Relaxed crystal structures

MoBr3 (Pmmn), relaxed in r2SCAN+D4:
{"group": "Pmmn", "origin": 2, "cell": {"a": 6.152, "b": 11.529, "c": 6.658}, "sites": [["Mo", "4f", 0.0145, 0.25, 0.2457], ["Br", "2a", 0.25, 0.25, 0.9257], ["Br", "2b", 0.25, 0.75, 0.4476], ["Br", "4e", 0.25, 0.0898, 0.4058], ["Br", "4e", 0.25, 0.5967, 0.9075]]}

Mo3Sb7 (Im-3m), relaxed in r2SCAN+D4:
{"group": "Im-3m", "cell": {"a": 9.587}, "sites": [["Mo", "12e", 0.3418, 0, 0], ["Sb", "12d", 0.25, 0, 0.5], ["Sb", "16f", 0.1609, 0.1609, 0.1609]]}

MoCl3 (C2/m), relaxed in r2SCAN+D4:
{"group": "C2/m", "cell": {"a": 6.165, "b": 9.945, "c": 6.361, "beta": 108.26}, "sites": [["Mo", "4g", 0, 0.1458, 0], ["Cl", "4i", 0.2482, 0, 0.2676], ["Cl", "8j", 0.2415, 0.3297, 0.2221]]}

MoCl3 (C2/m), no spin, relaxed in r2SCAN+D4:
{"group": "C2/m", "cell": {"a": 6.068, "b": 9.712, "c": 6.309, "beta": 107.19}, "sites": [["Mo", "4g", 0, 0.1335, 0], ["Cl", "4i", 0.252, 0, 0.2679], ["Cl", "8j", 0.2381, 0.3284, 0.222]]}

MoI3 (Pmmn), relaxed in r2SCAN+D4:
{"group": "Pmmn", "origin": 2, "cell": {"a": 6.564, "b": 12.503, "c": 7.224}, "sites": [["Mo", "4f", 0.0151, 0.25, 0.2465], ["I", "2a", 0.25, 0.25, 0.9267], ["I", "2b", 0.25, 0.75, 0.4461], ["I", "4e", 0.25, 0.0898, 0.4063], ["I", "4e", 0.25, 0.5964, 0.9071]]}

Li3MoBr6 (P-62m), relaxed in r2SCAN+D4:
{"group": "P-62m", "cell": {"a": 6.679, "c": 12.297}, "sites": [["Mo", "2e", 0, 0, 0.1151], ["Br", "3f", 0.3204, 0, 0], ["Br", "6i", 0.6843, 0, 0.2432], ["Br", "1b", 0, 0, 0.5], ["Br", "2d", "1/3", "2/3", 0.5], ["Li", "6i", 0.3224, 0, 0.3697]]}

Li2Mo3Te7I6 (P3), relaxed in r2SCAN+D4:
{"group": "P3", "cell": {"a": 10.215, "c": 7.373}, "sites": [["Mo", "3d", 0.1827, 0.0496, 0], ["Te", "1a", 0, 0, 0.2807], ["Te", "3d", 0.2538, 0.3532, 0.0575], ["Te", "3d", 0.1672, 0.2254, 0.7324], ["I", "3d", 0.3938, 0.1137, 0.3044], ["I", "3d", 0.4593, 0.099, 0.8195], ["Li", "1c", "2/3", "1/3", 0.0759], ["Li", "1c", "2/3", "1/3", 0.5872]]}

Li3MoBr6 (R3m), relaxed in r2SCAN+D4:
{"group": "R3m", "cell": {"a": 8.059, "c": 27.347}, "sites": [["Mo", "3a", 0, 0, 0.0503], ["Mo", "3a", 0, 0, 0.9421], ["Br", "9b", 0.1526, 0.8474, -0.0033], ["Br", "9b", 0.8495, 0.1505, 0.1063], ["Br", "9b", 0.8476, 0.1524, 0.8865], ["Br", "3a", 0, 0, 0.4333], ["Br", "3a", 0, 0, 0.2393], ["Br", "3a", 0, 0, 0.653], ["Li", "9b", 0.5116, 0.4884, 0.935], ["Li", "9b", 0.499, 0.501, 0.1243]]}

Li3MoBr6 (R32), relaxed in r2SCAN+D4:
{"group": "R32", "cell": {"a": 6.648, "c": 36.885}, "sites": [["Li", "6c", 0, 0, 0.0451], ["Li", "6c", 0, 0, 0.2862], ["Li", "6c", 0, 0, 0.3724], ["Mo", "6c", 0, 0, 0.4614], ["Br", "9d", 0.6709, 0, 0], ["Br", "9e", 0.6791, 0, 0.5], ["Br", "18f", 0.0005, 0.3183, 0.5811]]}

Li3MoBr6 (P31m), relaxed in r2SCAN+D4:
{"group": "P31m", "cell": {"a": 6.954, "c": 12.776}, "sites": [["Mo", "1a", 0, 0, 0.11], ["Mo", "1a", 0, 0, 0.8908], ["Br", "3c", 0.3112, 0, 0.0092], ["Br", "3c", 0.6888, 0, 0.2427], ["Br", "3c", 0.6883, 0, 0.7849], ["Br", "3c", 0.3415, 0, 0.5148], ["Li", "3c", 0.3432, 0, 0.3246], ["Li", "3c", 0.6772, 0, 0.5939]]}

YMoBr6 (P321), relaxed in r2SCAN+D4:
{"group": "P321", "cell": {"a": 6.733, "c": 12.256}, "sites": [["Mo", "2c", 0, 0, 0.117], ["Y", "2d", "1/3", "2/3", 0.3658], ["Br", "3e", 0.3164, 0, 0], ["Br", "6g", 0.6843, 1.0106, 0.2392], ["Br", "3f", 0.3308, 0, 0.5]]}

Li6Mo2I9Br3 (P-62m), relaxed in r2SCAN+D4:
{"group": "P-62m", "cell": {"a": 7.265, "c": 13.114}, "sites": [["Mo", "2e", 0, 0, 0.1087], ["Br", "3f", 0.2961, 0, 0], ["I", "6i", 0.683, 0, 0.2346], ["I", "1b", 0, 0, 0.5], ["I", "2d", "1/3", "2/3", 0.5], ["Li", "6i", 0.3179, 0, 0.367]]}

Li3MoBr6 (P-62m), relaxed in r2SCAN:
{"group": "P-62m", "cell": {"a": 6.742, "c": 12.361}, "sites": [["Mo", "2e", 0, 0, 0.1155], ["Br", "3f", 0.3168, 0, 0], ["Br", "6i", 0.6871, 0, 0.2434], ["Br", "1b", 0, 0, 0.5], ["Br", "2d", "1/3", "2/3", 0.5], ["Li", "6i", 0.3208, 0, 0.3697]]}
